Relaxed crystal structures

ScMo3B4 (Amm2), relaxed in r2SCAN:
{"group": "Amm2", "cell": {"a": 6.232, "b": 3.204, "c": 8.599}, "sites": [["Sc", "2a", 0, 0, 0], ["Mo", "2b", 0.5, 0, 0.0084], ["Mo", "4c", 0.2555, 0, 0.2965], ["B", "2a", 0, 0, 0.7099], ["B", "2b", 0.5, 0, 0.7146], ["B", "4c", 0.2526, 0, 0.5973]]}

MoB2 (P6/mmm), relaxed in r2SCAN:
{"group": "P6/mmm", "cell": {"a": 3.019, "c": 3.33}, "sites": [["Mo", "1a", 0, 0, 0], ["B", "2d", "1/3", "2/3", 0.5]]}

MoB3 (R-3m), relaxed in r2SCAN:
{"group": "R-3m", "cell": {"a": 3.01, "c": 25.924}, "sites": [["Mo", "6c", 0, 0, 0.061], ["B", "6c", 0, 0, 0.3315], ["B", "6c", 0, 0, 0.1475], ["B", "6c", 0, 0, 0.2135]]}

ScMo7 (Im-3m), relaxed in PBEsol:
{"group": "Im-3m", "cell": {"a": 6.294}, "sites": [["Sc", "2a", 0, 0, 0], ["Mo", "6b", 0, 0.5, 0.5], ["Mo", "8c", 0.25, 0.25, 0.25]]}

Mo2B (Cmcm), relaxed in PBEsol:
{"group": "Cmcm", "cell": {"a": 3.146, "b": 14.638, "c": 3.112}, "sites": [["Mo", "4c", 0, 0.0835, 0.25], ["Mo", "4c", 0, 0.2982, 0.25], ["B", "4c", 0, 0.466, 0.25]]}

Mo3B (Cmcm), relaxed in PBEsol:
{"group": "Cmcm", "cell": {"a": 3.138, "b": 20.958, "c": 3.109}, "sites": [["Mo", "4c", 0, 0.0585, 0.25], ["Mo", "4c", 0, 0.2122, 0.25], ["Mo", "4c", 0, 0.3588, 0.25], ["B", "4c", 0, 0.4763, 0.25]]}

Mo3B2 (Cmmm), relaxed in PBEsol:
{"group": "Cmmm", "cell": {"a": 3.082, "b": 11.642, "c": 3.13}, "sites": [["Mo", "2a", 0, 0, 0], ["Mo", "4j", 0, 0.3562, 0.5], ["B", "4i", 0, 0.2068, 0]]}
